Relaxed structures from a DFT study of interstitial B at the coincidence interface of Al-terminated θ-CuAl2(001) with two sheets of graphene

They can include metastable forms and reference structures, such as a clean host or a free molecule. Learned potentials proposed many of the starting structures, and made any amorphous part.

A periodic cell (64 Al, 1 B and 32 Cu atoms), relaxed in r2SCAN+rVV10:
97
Lattice="11.9776 0 0 0 11.9776 0 0 0 9.5793" pbc="T T T"
Cu 6.173 0.039 1.18
Cu 9.14 2.993 1.188
Cu 3.144 3.068 1.183
Cu 0.104 5.981 1.176
Cu 6.1 6.034 1.19
Cu 9.09 8.977 1.18
Cu 3.049 9.085 1.208
Cu 0.216 11.92 1.212
Al 10.112 0.937 2.388
Al 4.374 1.266 2.389
Al 1.113 2.075 2.393
Al 7.118 2.082 2.388
Al 11.166 3.937 2.385
Al 5.189 4.01 2.388
Al 8.15 5.044 2.389
Al 2.166 5.065 2.388
Al 10.041 6.935 2.386
Al 4.044 7.001 2.388
Al 1.083 7.863 2.386
Al 7.046 8.059 2.388
B 1.122 9.982 2.376
Al 5.179 9.983 2.387
Al 10.978 9.952 2.393
Al 8.174 11.042 2.387
Al 2.579 11.454 2.396
Cu 6.176 0.04 3.595
Cu 9.142 2.992 3.585
Cu 3.148 3.067 3.597
Cu 0.102 5.98 3.594
Cu 6.098 6.035 3.588
Cu 9.088 8.976 3.597
Cu 3.051 9.085 3.566
Cu 0.213 11.928 3.572
Al 2.188 1.008 4.81
Al 8.196 0.966 4.794
Al 11.175 2.023 4.785
Al 5.207 2.1 4.843
Al 1.084 3.947 4.783
Al 7.096 3.991 4.787
Al 10.057 5.036 4.78
Al 4.07 5.091 4.797
Al 8.139 6.95 4.784
Al 2.151 6.965 4.805
Al 11.106 7.997 4.847
Al 5.125 8.065 4.782
Al 1.017 9.886 4.814
Al 7.052 9.952 4.784
Al 10.073 11.025 4.806
Al 4.115 11.062 4.805
Cu 6.128 0.026 5.984
Cu 3.131 3.022 5.986
Cu 9.125 3.008 5.981
Cu 0.116 5.965 5.986
Cu 6.112 6.018 5.984
Cu 3.098 9.015 5.97
Cu 9.074 8.989 5.989
Cu 0.143 11.967 5.974
Al 4.059 0.952 7.176
Al 10.088 0.959 7.177
Al 1.083 2.038 7.18
Al 7.089 2.065 7.176
Al 11.164 3.93 7.175
Al 5.169 3.983 7.179
Al 8.15 5.045 7.177
Al 2.171 5.059 7.178
Al 10.044 6.938 7.177
Al 4.062 6.978 7.177
Al 1.062 8.02 7.177
Al 7.039 8.058 7.177
Al 11.132 9.929 7.18
Al 5.146 9.957 7.176
Al 2.164 11.036 7.178
Al 8.162 11.043 7.178
Cu 6.127 0.027 8.371
Cu 3.132 3.018 8.373
Cu 9.124 3.007 8.371
Cu 0.116 5.965 8.364
Cu 6.112 6.02 8.373
Cu 3.098 9.014 8.383
Cu 9.071 8.989 8.367
Cu 0.142 11.969 8.386
Al 5.205 2.101 9.516
Al 2.151 6.962 9.546
Al 11.102 7.996 9.505
Al 1.015 9.888 9.534
Al 4.112 11.063 9.55
Al 2.188 1.005 9.553
Al 8.196 0.963 9.562
Al 11.173 2.019 9.572
Al 1.083 3.947 9.571
Al 7.095 3.988 9.566
Al 10.056 5.036 9.567
Al 4.07 5.089 9.56
Al 8.14 6.95 9.572
Al 5.125 8.066 9.575
Al 7.053 9.954 9.572
Al 10.074 11.023 9.555

A periodic cell (64 Al, 1 B and 32 Cu atoms), relaxed in r2SCAN+rVV10:
97
Lattice="11.9776 0 0 0 11.9776 0 0 0 9.5793" pbc="T T T"
Al 8.082 0.974 0.036
Al 5.076 2.064 0.049
Al 9.995 11.041 0.036
Al 2.135 0.926 0.085
Al 6.993 3.96 0.054
Al 4.014 5.056 0.1
Al 9.948 5.096 0.081
Al 2.096 6.971 0.103
Al 8.066 6.983 0.065
Al 11.086 8.033 0.052
Al 5.097 8.055 0.056
Al 1.001 9.952 0.053
Al 7.002 9.959 0.061
Al 4.026 11.025 0.065
Al 1.118 4.069 0.628
Cu 0.058 0.075 1.215
Cu 9.095 3.017 1.216
Cu 6.062 0.024 1.255
Cu 3.144 2.997 1.313
Cu 6.055 6.014 1.267
Cu 0.041 6.096 1.313
Cu 3.054 9.012 1.267
Cu 9.046 9.02 1.256
Al 10 0.979 2.396
Al 7.029 2.063 2.43
Al 8.088 5.053 2.435
Al 11.084 9.984 2.43
Al 2.09 11.047 2.435
Al 4.027 0.96 2.47
Al 1.046 2.048 2.503
Al 5.141 3.976 2.49
Al 11.072 3.999 2.504
Al 4.079 7.036 2.469
Al 9.986 6.986 2.471
Al 1.016 8.096 2.49
Al 7.008 8.066 2.456
Al 5.105 9.965 2.458
Al 8.094 11.053 2.458
Al 2.239 5.197 2.666
Cu 0.056 0.026 3.619
Cu 6.055 0.029 3.65
Cu 9.044 3.017 3.621
Cu 9.048 9.014 3.65
Cu 3.091 3.024 3.68
Cu 0.067 6.048 3.68
Cu 6.069 6.028 3.668
Cu 3.068 9.026 3.667
Al 2.135 0.941 4.802
Al 8.079 0.973 4.835
Al 11.078 2.059 4.793
Al 1.02 3.976 4.819
Al 7 3.973 4.83
Al 9.966 5.097 4.803
Al 1.015 9.963 4.829
Al 7.004 9.962 4.841
Al 9.994 11.041 4.832
Al 5.116 2.06 4.865
Al 4.03 5.064 4.891
Al 2.103 6.985 4.892
Al 8.082 6.982 4.863
Al 5.108 8.068 4.878
Al 11.081 8.071 4.864
Al 4.02 11.041 4.86
Cu 6.042 0.014 6.048
Cu 9.01 2.995 6.013
Cu 9.038 9.002 6.048
Cu 0.034 11.971 6.013
Cu 3.075 3 6.052
Cu 0.043 6.03 6.052
Cu 6.046 6.004 6.062
Cu 3.043 9.004 6.062
Al 1.031 1.938 7.071
Al 10.957 3.988 7.073
Al 9.961 0.944 7.231
Al 6.961 2.074 7.237
Al 2.094 5.051 7.22
Al 8.072 5.053 7.244
Al 11.095 9.919 7.237
Al 5.091 9.953 7.249
Al 2.09 11.032 7.242
Al 8.071 11.029 7.245
Al 3.984 0.977 7.258
Al 5.038 3.973 7.29
Al 10.003 6.943 7.258
Al 3.998 6.957 7.259
Al 1.014 7.997 7.294
Al 6.996 8.049 7.251
B 0.609 3.57 8.333
Cu 0.045 0.009 8.415
Cu 6.03 0.026 8.44
Cu 9.026 3.005 8.414
Cu 9.047 8.987 8.44
Cu 2.876 3.033 8.479
Cu 0.077 5.835 8.481
Cu 6.037 6.006 8.451
Cu 3.046 8.997 8.452
Al 11.201 2.184 9.546

A periodic cell (64 Al and 32 Cu atoms), relaxed in r2SCAN+rVV10:
96
Lattice="11.9776 0 0 0 11.9776 0 0 0 9.5793" pbc="T T T"
Al 2.102 0.978 0.066
Al 8.091 0.978 0.066
Al 5.097 2.067 0.066
Al 11.086 2.067 0.066
Al 1.014 3.972 0.065
Al 7.003 3.972 0.065
Al 4.009 5.06 0.066
Al 9.998 5.061 0.066
Al 2.102 6.966 0.066
Al 8.09 6.967 0.066
Al 5.097 8.056 0.066
Al 11.086 8.056 0.066
Al 1.014 9.961 0.065
Al 7.003 9.96 0.065
Al 4.01 11.049 0.065
Al 9.998 11.049 0.065
Cu 0.062 0.025 1.263
Cu 6.051 0.024 1.263
Cu 3.055 3.019 1.263
Cu 9.044 3.02 1.263
Cu 0.062 6.013 1.263
Cu 6.051 6.013 1.263
Cu 3.055 9.008 1.263
Cu 9.044 9.009 1.263
Al 4.009 0.977 2.46
Al 9.998 0.978 2.46
Al 1.015 2.066 2.461
Al 7.004 2.066 2.46
Al 5.096 3.972 2.461
Al 11.085 3.973 2.461
Al 2.102 5.061 2.462
Al 8.091 5.061 2.461
Al 4.008 6.966 2.46
Al 9.997 6.966 2.46
Al 1.015 8.055 2.46
Al 7.004 8.055 2.46
Al 5.096 9.961 2.46
Al 11.085 9.962 2.46
Al 2.103 11.05 2.461
Al 8.092 11.05 2.461
Cu 0.061 0.025 3.658
Cu 6.05 0.025 3.658
Cu 3.057 3.019 3.658
Cu 9.045 3.019 3.658
Cu 0.06 6.014 3.658
Cu 6.049 6.014 3.658
Cu 3.056 9.007 3.658
Cu 9.045 9.008 3.658
Al 2.102 0.978 4.856
Al 8.091 0.978 4.855
Al 5.098 2.067 4.856
Al 11.086 2.067 4.856
Al 1.014 3.972 4.855
Al 7.003 3.972 4.855
Al 4.009 5.06 4.855
Al 9.998 5.061 4.856
Al 2.102 6.967 4.855
Al 8.09 6.967 4.855
Al 5.097 8.056 4.856
Al 11.086 8.056 4.856
Al 1.014 9.96 4.854
Al 7.003 9.96 4.854
Al 4.01 11.049 4.855
Al 9.998 11.049 4.855
Cu 0.062 0.025 6.053
Cu 6.051 0.024 6.052
Cu 3.055 3.019 6.053
Cu 9.044 3.02 6.053
Cu 0.062 6.013 6.053
Cu 6.051 6.013 6.053
Cu 3.055 9.008 6.053
Cu 9.044 9.009 6.053
Al 4.009 0.977 7.249
Al 9.998 0.978 7.25
Al 7.004 2.066 7.25
Al 4.008 6.966 7.249
Al 9.997 6.966 7.249
Al 7.004 8.055 7.25
Al 5.096 9.961 7.25
Al 11.085 9.962 7.25
Al 1.015 2.066 7.25
Al 5.097 3.972 7.25
Al 11.085 3.973 7.25
Al 2.103 5.061 7.251
Al 8.091 5.061 7.251
Al 1.015 8.055 7.25
Al 2.103 11.05 7.251
Al 8.092 11.05 7.25
Cu 0.061 0.025 8.448
Cu 6.05 0.025 8.447
Cu 3.056 3.019 8.448
Cu 9.045 3.019 8.448
Cu 0.06 6.014 8.448
Cu 6.049 6.014 8.448
Cu 3.056 9.007 8.447
Cu 9.045 9.008 8.447

A periodic cell (60 Al, 1 B, 80 C and 30 Cu atoms), relaxed in r2SCAN+rVV10 with the first 58 atoms held:
171
Lattice="5.9905 5.9905 0 -11.981 5.9905 0 -0.4196 -0.4196 19.7198" pbc="T T T"
C -1.664 1.918 14.944
C -3.055 2.309 14.935
C 0.729 2.502 14.941
C -0.66 2.914 14.92
C -5.859 3.106 14.927
C -7.25 3.51 14.918
C -1.061 4.307 14.917
C -2.451 4.716 14.936
C -7.655 4.902 14.927
C -9.041 5.315 14.938
C -0.06 5.302 14.94
C -5.254 5.507 14.93
C 3.722 5.499 14.941
C 2.335 5.91 14.925
C -2.864 6.102 14.932
C -4.254 6.506 14.918
C -9.45 6.704 14.92
C -10.842 7.105 14.925
C 1.934 7.302 14.92
C -8.452 7.706 14.935
C 0.545 7.71 14.938
C -4.659 7.897 14.932
C -6.044 8.309 14.936
C -2.257 8.504 14.942
C -8.843 9.097 14.944
C -6.454 9.7 14.917
C -7.846 10.1 14.92
C -5.459 10.701 14.94
C -1.261 0.516 14.996
C 1.737 3.51 14.996
C -3.456 3.708 14.985
C -4.858 4.113 14.963
C 1.332 4.911 14.953
C -6.648 5.902 14.963
C -11.84 6.102 14.953
C -0.46 6.701 14.998
C -1.862 7.109 14.981
C -7.053 7.305 14.985
C -3.652 8.898 14.981
C -4.059 10.301 14.998
Cu -1.098 0.675 17.244
Cu 1.895 3.673 17.244
Cu -3.961 3.789 17.232
Cu -6.971 6.799 17.232
Cu -0.973 6.787 17.231
Cu -3.974 9.788 17.231
Al -3.086 1.701 18.49
Al -6.033 2.825 18.484
Al -0.11 2.755 18.494
Al -7.935 4.728 18.484
Al -1.942 4.727 18.487
Al 3.975 4.66 18.494
Al -10.982 5.792 18.486
Al -4.933 5.828 18.483
Al 1.022 5.769 18.486
Al -9.06 7.675 18.49
Al -3.03 7.73 18.478
Al -6.034 8.819 18.487
Al 1.431 2.112 1.121
Al -1.543 3.211 1.103
Al -5.631 5.134 1.082
Al 0.346 5.115 1.112
Al -8.635 6.234 1.09
Al -2.636 6.229 1.09
Al 3.33 6.202 1.123
Al -4.531 8.126 1.095
Al 1.459 8.123 1.085
Al -7.55 9.216 1.103
Al -1.535 9.227 1.1
Al -5.645 11.111 1.113
Cu -0.607 1.168 2.326
Cu -3.589 4.176 2.274
Cu 2.389 4.16 2.327
Cu -6.588 7.185 2.278
Cu -0.587 7.173 2.279
Cu -3.599 10.176 2.285
Al -5.626 3.219 3.447
Al -7.555 5.153 3.449
Al -4.55 6.215 3.444
Al -2.632 8.131 3.445
Al -2.628 2.137 3.484
Al 0.356 3.206 3.507
Al -1.555 5.136 3.451
Al 4.396 5.157 3.531
Al -10.552 6.211 3.494
Al 1.439 6.199 3.485
Al -8.626 8.129 3.493
Al -5.642 9.225 3.467
Cu -3.595 4.178 4.653
Cu -6.562 7.181 4.67
Cu -0.601 7.177 4.659
Cu -3.599 10.142 4.676
Cu -0.604 1.199 4.751
Cu 2.368 4.174 4.753
Al -4.541 2.129 5.825
Al 1.475 2.098 5.825
Al -5.658 5.122 5.8
Al -8.591 6.183 5.779
Al -2.635 6.208 5.808
Al -4.533 8.108 5.833
Al -7.545 9.239 5.838
Al -1.539 9.239 5.81
Al -5.662 11.123 5.841
Al -1.566 3.258 5.859
Al 0.315 5.147 5.868
Al 3.345 6.215 5.893
Cu -3.635 4.185 7.075
Cu -6.58 7.166 7.121
Cu -0.614 7.213 7.087
Cu -3.584 10.161 7.127
Cu -0.519 1.275 7.299
Cu 2.301 4.095 7.302
B 1.398 2.184 8.037
Al -2.726 2.13 8.097
Al -5.66 3.251 8.084
Al -7.496 5.095 8.101
Al 4.456 5.116 8.122
Al -4.537 6.227 8.067
Al 1.449 6.301 8.103
Al -2.679 8.096 8.055
Al -5.684 9.262 8.079
Al -0.072 3.64 8.24
Al -10.493 6.075 8.165
Al -8.486 8.071 8.16
Al -1.862 5.431 8.283
C -1.3 0.573 11.616
C -2.693 0.976 11.618
C 1.095 1.174 11.605
C -0.297 1.576 11.611
C 2.098 2.176 11.61
C -3.098 2.369 11.614
C -4.491 2.774 11.615
C -0.701 2.968 11.61
C -2.094 3.373 11.613
C -7.29 3.568 11.627
C 1.695 3.568 11.617
C -8.683 3.972 11.617
C 0.303 3.972 11.614
C -4.896 4.167 11.624
C 4.091 4.167 11.611
C -6.287 4.571 11.629
C 2.698 4.571 11.616
C -2.499 4.765 11.614
C -3.892 5.17 11.62
C 5.094 5.17 11.612
C -9.087 5.364 11.604
C -0.101 5.365 11.619
C -10.481 5.77 11.596
C -1.495 5.77 11.616
C -6.691 5.963 11.618
C 2.295 5.963 11.617
C -8.084 6.367 11.604
C 0.901 6.368 11.614
C -4.296 6.563 11.621
C -5.688 6.967 11.613
C -1.9 7.164 11.626
C -3.292 7.567 11.627
C -8.49 7.761 11.6
C 0.496 7.762 11.616
C -0.896 8.166 11.624
C -6.093 8.36 11.603
C -7.486 8.765 11.602
C -3.696 8.959 11.617
C -5.089 9.364 11.604
C -5.494 10.756 11.605
Cu -1.041 0.73 19.631
Cu 1.951 3.728 19.633
Cu -3.995 3.764 19.602
Cu -6.995 6.765 19.601
Cu -1.003 6.761 19.605
Cu -3.998 9.756 19.607

A periodic cell (60 Al, 80 C and 30 Cu atoms), relaxed in r2SCAN+rVV10 with the first 58 atoms held:
170
Lattice="5.9905 5.9905 0 -11.981 5.9905 0 -0.4196 -0.4196 19.7198" pbc="T T T"
C -1.664 1.918 14.944
C -3.055 2.309 14.935
C 0.729 2.502 14.941
C -0.66 2.914 14.92
C -5.859 3.106 14.927
C -7.25 3.51 14.918
C -1.061 4.307 14.917
C -2.451 4.716 14.936
C -7.655 4.902 14.927
C -9.041 5.315 14.938
C -0.06 5.302 14.94
C -5.254 5.507 14.93
C 3.722 5.499 14.941
C 2.335 5.91 14.925
C -2.864 6.102 14.932
C -4.254 6.506 14.918
C -9.45 6.704 14.92
C -10.842 7.105 14.925
C 1.934 7.302 14.92
C -8.452 7.706 14.935
C 0.545 7.71 14.938
C -4.659 7.897 14.932
C -6.044 8.309 14.936
C -2.257 8.504 14.942
C -8.843 9.097 14.944
C -6.454 9.7 14.917
C -7.846 10.1 14.92
C -5.459 10.701 14.94
C -1.261 0.516 14.996
C 1.737 3.51 14.996
C -3.456 3.708 14.985
C -4.858 4.113 14.963
C 1.332 4.911 14.953
C -6.648 5.902 14.963
C -11.84 6.102 14.953
C -0.46 6.701 14.998
C -1.862 7.109 14.981
C -7.053 7.305 14.985
C -3.652 8.898 14.981
C -4.059 10.301 14.998
Cu -1.098 0.675 17.244
Cu 1.895 3.673 17.244
Cu -3.961 3.789 17.232
Cu -6.971 6.799 17.232
Cu -0.973 6.787 17.231
Cu -3.974 9.788 17.231
Al -3.086 1.701 18.49
Al -6.033 2.825 18.484
Al -0.11 2.755 18.494
Al -7.935 4.728 18.484
Al -1.942 4.727 18.487
Al 3.975 4.66 18.494
Al -10.982 5.792 18.486
Al -4.933 5.828 18.483
Al 1.022 5.769 18.486
Al -9.06 7.675 18.49
Al -3.03 7.73 18.478
Al -6.034 8.819 18.487
Al 1.436 2.111 1.112
Al -1.545 3.215 1.1
Al -5.629 5.134 1.087
Al 0.342 5.121 1.111
Al -8.628 6.229 1.098
Al -2.635 6.229 1.101
Al 3.329 6.206 1.112
Al -4.529 8.125 1.099
Al 1.459 8.124 1.101
Al -7.543 9.214 1.099
Al -1.531 9.226 1.106
Al -5.643 11.106 1.109
Cu -0.608 1.171 2.299
Cu -3.585 4.178 2.285
Cu 2.389 4.164 2.3
Cu -6.582 7.175 2.281
Cu -0.589 7.173 2.29
Cu -3.587 10.171 2.286
Al -2.629 2.143 3.479
Al -5.617 3.212 3.474
Al 0.364 3.202 3.491
Al -7.545 5.142 3.469
Al -1.554 5.141 3.476
Al 4.421 5.136 3.491
Al -10.548 6.207 3.476
Al -4.551 6.208 3.463
Al 1.437 6.203 3.481
Al -8.619 8.134 3.476
Al -2.623 8.137 3.468
Al -5.622 9.206 3.469
Cu -0.595 1.175 4.7
Cu -3.588 4.178 4.68
Cu 2.396 4.174 4.7
Cu -6.583 7.172 4.674
Cu -0.595 7.173 4.686
Cu -3.588 10.166 4.68
Al -4.533 2.128 5.843
Al -1.54 3.227 5.846
Al -5.644 5.12 5.827
Al -8.635 6.228 5.833
Al -2.643 6.224 5.839
Al -4.535 8.117 5.83
Al -7.529 9.218 5.842
Al -1.539 9.22 5.839
Al -5.637 11.109 5.848
Al 1.451 2.131 5.862
Al 0.348 5.126 5.854
Al 3.35 6.221 5.865
Cu -3.595 4.178 7.126
Cu -6.585 7.168 7.117
Cu -0.598 7.175 7.137
Cu -3.587 10.165 7.124
Cu -0.59 1.177 7.158
Cu 2.401 4.18 7.158
Al -2.667 2.118 8.109
Al -5.674 3.265 8.086
Al 0.304 3.275 8.1
Al -7.514 5.108 8.091
Al -1.535 5.111 8.105
Al 4.512 5.061 8.093
Al -4.518 6.247 8.08
Al -10.475 6.251 8.093
Al 1.486 6.273 8.099
Al -8.645 8.094 8.102
Al -2.684 8.087 8.082
Al -5.633 9.209 8.108
C -0.906 0.764 11.615
C -2.298 1.167 11.611
C 0.097 1.768 11.613
C -2.703 2.562 11.603
C -4.097 2.966 11.606
C -0.307 3.161 11.61
C -1.7 3.564 11.607
C -6.897 3.76 11.621
C 2.089 3.76 11.614
C -8.289 4.163 11.613
C 0.696 4.164 11.611
C -4.501 4.359 11.615
C -5.894 4.763 11.622
C 3.092 4.763 11.613
C -2.105 4.958 11.603
C -3.498 5.362 11.612
C -8.693 5.557 11.604
C 0.292 5.557 11.606
C -10.087 5.962 11.604
C -1.101 5.961 11.604
C -6.297 6.155 11.614
C 2.689 6.155 11.611
C -7.69 6.559 11.605
C 1.296 6.56 11.603
C -3.902 6.755 11.617
C -5.294 7.158 11.611
C -10.492 7.355 11.612
C -1.505 7.355 11.612
C -2.898 7.758 11.616
C -8.095 7.954 11.604
C 0.891 7.954 11.605
C -9.489 8.358 11.612
C -0.502 8.358 11.614
C -5.699 8.552 11.602
C -7.092 8.957 11.607
C -3.302 9.151 11.611
C -4.695 9.556 11.603
C -7.496 10.349 11.612
C -5.1 10.949 11.607
C -6.493 11.353 11.613
Cu -1.041 0.731 19.621
Cu 1.951 3.73 19.622
Cu -3.997 3.766 19.607
Cu -6.994 6.764 19.604
Cu -1.004 6.763 19.611
Cu -3.997 9.756 19.61

A periodic cell (60 Al, 1 B, 80 C and 30 Cu atoms), relaxed in r2SCAN+rVV10 with the first 58 atoms held:
171
Lattice="5.9905 5.9905 0 -11.981 5.9905 0 -0.4196 -0.4196 19.7198" pbc="T T T"
C -1.664 1.918 14.944
C -3.055 2.309 14.935
C 0.729 2.502 14.941
C -0.66 2.914 14.92
C -5.859 3.106 14.927
C -7.25 3.51 14.918
C -1.061 4.307 14.917
C -2.451 4.716 14.936
C -7.655 4.902 14.927
C -9.041 5.315 14.938
C -0.06 5.302 14.94
C -5.254 5.507 14.93
C 3.722 5.499 14.941
C 2.335 5.91 14.925
C -2.864 6.102 14.932
C -4.254 6.506 14.918
C -9.45 6.704 14.92
C -10.842 7.105 14.925
C 1.934 7.302 14.92
C -8.452 7.706 14.935
C 0.545 7.71 14.938
C -4.659 7.897 14.932
C -6.044 8.309 14.936
C -2.257 8.504 14.942
C -8.843 9.097 14.944
C -6.454 9.7 14.917
C -7.846 10.1 14.92
C -5.459 10.701 14.94
C -1.261 0.516 14.996
C 1.737 3.51 14.996
C -3.456 3.708 14.985
C -4.858 4.113 14.963
C 1.332 4.911 14.953
C -6.648 5.902 14.963
C -11.84 6.102 14.953
C -0.46 6.701 14.998
C -1.862 7.109 14.981
C -7.053 7.305 14.985
C -3.652 8.898 14.981
C -4.059 10.301 14.998
Cu -1.098 0.675 17.244
Cu 1.895 3.673 17.244
Cu -3.961 3.789 17.232
Cu -6.971 6.799 17.232
Cu -0.973 6.787 17.231
Cu -3.974 9.788 17.231
Al -3.086 1.701 18.49
Al -6.033 2.825 18.484
Al -0.11 2.755 18.494
Al -7.935 4.728 18.484
Al -1.942 4.727 18.487
Al 3.975 4.66 18.494
Al -10.982 5.792 18.486
Al -4.933 5.828 18.483
Al 1.022 5.769 18.486
Al -9.06 7.675 18.49
Al -3.03 7.73 18.478
Al -6.034 8.819 18.487
Al 1.434 2.11 1.095
Al -1.551 3.219 1.092
Al -5.634 5.143 1.091
Al 0.337 5.122 1.102
Al -8.628 6.226 1.11
Al -2.644 6.24 1.088
Al 3.326 6.208 1.099
Al -4.536 8.132 1.111
Al 1.456 8.127 1.095
Al -7.541 9.212 1.1
Al -1.541 9.233 1.109
Al -5.639 11.102 1.111
Cu -0.609 1.174 2.284
Cu -3.601 4.189 2.279
Cu 2.384 4.164 2.285
Cu -6.585 7.177 2.311
Cu -0.599 7.188 2.28
Cu -3.59 10.173 2.317
Al -2.643 2.143 3.449
Al -1.567 5.155 3.449
Al -5.646 3.24 3.463
Al 0.351 3.214 3.457
Al 4.419 5.134 3.461
Al -7.578 5.17 3.516
Al -10.549 6.209 3.48
Al -4.56 6.219 3.481
Al 1.434 6.215 3.453
Al -8.622 8.132 3.48
Al -2.634 8.142 3.482
Al -5.632 9.215 3.489
Cu -0.609 1.19 4.666
Cu -3.608 4.162 4.668
Cu 2.38 4.181 4.667
Cu -6.597 7.205 4.731
Cu -0.578 7.191 4.671
Cu -3.624 10.175 4.74
Al -4.538 2.129 5.836
Al 1.435 2.14 5.843
Al -1.552 3.258 5.809
Al -5.675 5.145 5.827
Al 0.32 5.136 5.814
Al -2.602 6.184 5.773
Al 3.346 6.217 5.813
Al -4.517 8.092 5.799
Al -1.563 9.25 5.835
Al -8.643 6.231 5.865
Al -7.57 9.26 5.852
Al -5.681 11.146 5.858
Cu -0.613 1.236 7.098
Cu -3.601 4.174 7.117
Cu 2.341 4.192 7.098
Cu -0.589 7.179 7.122
Cu -6.512 7.274 7.268
Cu -3.698 10.079 7.278
B -4.608 8.172 8.006
Al -2.674 2.128 8.071
Al -5.723 3.311 8.06
Al 0.277 3.301 8.077
Al -1.56 5.139 8.133
Al -7.569 5.158 8.118
Al -10.524 6.287 8.095
Al 1.455 6.252 8.076
Al -8.714 8.11 8.09
Al -2.518 8.05 8.138
Al -4.516 6.076 8.16
Al -6.067 9.635 8.209
Al 4.131 5.441 8.276
C -1.256 0.501 11.643
C -0.253 1.505 11.632
C -3.053 2.297 11.619
C -4.447 2.702 11.614
C -0.657 2.897 11.622
C -2.049 3.301 11.614
C -7.247 3.497 11.627
C 1.739 3.496 11.633
C 0.347 3.9 11.623
C -4.851 4.095 11.618
C -6.244 4.5 11.628
C 2.743 4.499 11.639
C -2.454 4.693 11.606
C -3.847 5.098 11.608
C -9.044 5.294 11.619
C -0.057 5.293 11.617
C -10.437 5.698 11.623
C -1.45 5.697 11.606
C -6.648 5.892 11.621
C 2.339 5.892 11.633
C -8.041 6.297 11.618
C 0.946 6.296 11.616
C -4.252 6.492 11.607
C -5.645 6.896 11.613
C 3.342 6.895 11.637
C -10.841 7.091 11.629
C -1.855 7.091 11.612
C -3.248 7.496 11.614
C -8.445 7.69 11.624
C 0.541 7.69 11.614
C -9.838 8.094 11.631
C -0.852 8.095 11.618
C -6.049 8.289 11.619
C -7.441 8.693 11.628
C -3.653 8.888 11.621
C -5.045 9.292 11.623
C -2.649 9.891 11.623
C -7.846 10.086 11.644
C -5.45 10.685 11.634
C -6.843 11.089 11.648
Cu -1.04 0.728 19.613
Cu 1.951 3.729 19.615
Cu -4 3.768 19.602
Cu -6.995 6.764 19.615
Cu -1.005 6.765 19.605
Cu -3.997 9.755 19.622
